Relaxed structures from a DFT study of an ordered monolayer of the amine C18H39N (R-NH2 → RNH2*, R = octadecyl) on bare Cu(100)

They can include metastable forms, forms that only their symmetry keeps from distorting, and reference structures, such as a clean host or a free molecule. Many lattices were held, and may come from another functional. Learned potentials proposed many of the starting structures, and made any amorphous part.

A slab (18 C, 16 Cu, 39 H and 1 N atoms), relaxed in rev-vdW-DF2 with the first 8 atoms held:
74
Lattice="2.5175 5.035 0 -5.035 0 0 0 0 48" pbc="T T F"
Cu -3.776 1.259 1
Cu -1.259 1.259 1
Cu -1.259 3.776 1
Cu 1.259 3.776 1
Cu -2.518 0 2.78
Cu 0 0 2.78
Cu -2.518 2.518 2.78
Cu 0 2.518 2.78
Cu -3.763 1.248 4.642
Cu -1.274 1.246 4.642
Cu -1.241 3.785 4.639
Cu 1.241 3.781 4.641
Cu -0.002 2.473 6.424
Cu -2.513 2.553 6.402
Cu 2.514 5.027 6.391
Cu 0.02 4.999 6.568
N -2.732 0.307 8.645
H -3.617 0.831 8.602
H -2.003 0.984 8.903
H -0.821 3.399 9.128
H 1.663 3.435 9.194
C -0.291 4.236 9.623
C 1.089 3.784 10.076
H -0.888 4.534 10.506
H 1.638 4.656 10.488
H 0.505 1.798 10.708
H -2.032 1.895 10.971
C 0.994 2.693 11.144
C -2.702 2.29 11.758
H 0.32 3.036 11.953
H -2.196 3.191 12.158
H -3.397 0.374 12.492
H -0.869 0.4 12.682
C -2.849 1.257 12.877
C -1.524 0.798 13.482
H -3.488 1.679 13.676
H -0.987 1.673 13.901
H 0.299 3.894 14.142
H -2.228 3.924 14.418
C 0.821 4.773 14.57
C 2.134 4.319 15.204
H -2.368 0.129 15.359
H -4.896 0.163 15.633
H -3.614 2.385 15.864
H -1.105 2.405 16.148
C -3.088 3.261 16.292
C -1.78 2.798 16.933
H 1.275 3.658 17.077
H -1.257 3.672 17.369
H -2.507 0.863 17.578
H 0.001 0.866 17.873
C -1.978 1.734 18.013
C -0.674 1.262 18.656
H -2.651 2.13 18.798
H -0.147 2.133 19.096
H 1.11 4.364 19.297
H -1.422 4.36 19.615
C -0.881 0.2 19.736
C -2.102 4.761 20.392
H -1.56 0.598 20.514
H -4.092 0.597 20.831
H -2.846 2.833 21.032
H -0.342 2.83 21.366
C -2.32 3.702 21.473
C -1.03 3.225 22.138
H 2.033 4.105 22.246
H -0.509 4.091 22.593
H -1.775 1.291 22.752
H -4.296 1.281 23.129
C -1.257 2.156 23.208
C 0.035 1.687 23.873
H -1.948 2.551 23.975
H 0.542 2.522 24.383
H -0.154 0.902 24.621

A slab (18 C, 16 Cu, 39 H and 1 N atoms), relaxed in rev-vdW-DF2 with the first 8 atoms held:
74
Lattice="5.035 0 0 0 5.035 0 0 0 48" pbc="T T F"
Cu 1.259 1.259 1
Cu 3.776 1.259 1
Cu 1.259 3.776 1
Cu 3.776 3.776 1
Cu 0 0 2.78
Cu 2.518 0 2.78
Cu 0 2.518 2.78
Cu 2.518 2.518 2.78
Cu 1.27 1.269 4.632
Cu 3.766 1.269 4.632
Cu 1.272 3.768 4.633
Cu 3.765 3.767 4.629
Cu 0.002 0.002 6.416
Cu 5.033 2.521 6.371
Cu 2.524 5.034 6.386
Cu 2.544 2.535 6.573
H 1.612 1.429 8.591
N 2.163 2.296 8.659
H 1.503 3.046 8.899
H 4.266 4.001 9.178
H 4.018 1.532 9.252
C 3.225 2.176 9.678
C 3.791 3.535 10.065
H 2.956 4.206 10.354
H 2.842 1.67 10.587
H 0.808 0.244 10.872
H 0.579 2.758 10.947
C 4.776 3.425 11.23
C 0.297 4.763 11.712
H 4.493 0.389 12.004
H 4.278 2.92 12.081
H 2.267 1.477 12.636
H 2.118 3.981 12.585
C 1.26 4.611 12.89
C 1.779 0.901 13.447
H 0.754 4.05 13.701
H 0.924 1.521 13.781
H 3.613 0.094 14.268
H 3.799 2.606 14.334
C 2.766 0.725 14.602
C 3.302 2.046 15.151
H 2.277 0.16 15.42
H 2.454 2.681 15.475
H 0.09 1.232 15.992
H 0.289 3.747 16.033
C 4.28 1.872 16.312
C 4.822 3.195 16.852
H 3.781 1.319 17.133
H 3.977 3.836 17.17
H 1.608 2.384 17.699
H 1.799 4.902 17.748
C 0.761 3.022 18.018
C 1.299 4.343 18.565
H 0.259 2.466 18.835
H 0.453 4.98 18.888
H 3.122 3.527 19.402
H 3.321 1.006 19.474
C 2.275 4.163 19.727
C 2.815 0.444 20.285
H 1.776 3.599 20.539
H 1.969 1.082 20.606
H 4.63 4.653 21.126
H 4.828 2.135 21.217
C 3.784 0.254 21.452
C 4.322 1.565 22.022
H 3.278 4.722 22.259
H 3.476 2.197 22.351
H 1.106 0.745 22.857
H 1.292 3.278 22.983
C 0.256 1.37 23.189
C 0.776 2.688 23.759
H 4.786 0.794 23.986
H 4.983 3.305 24.142
H 1.486 2.526 24.585
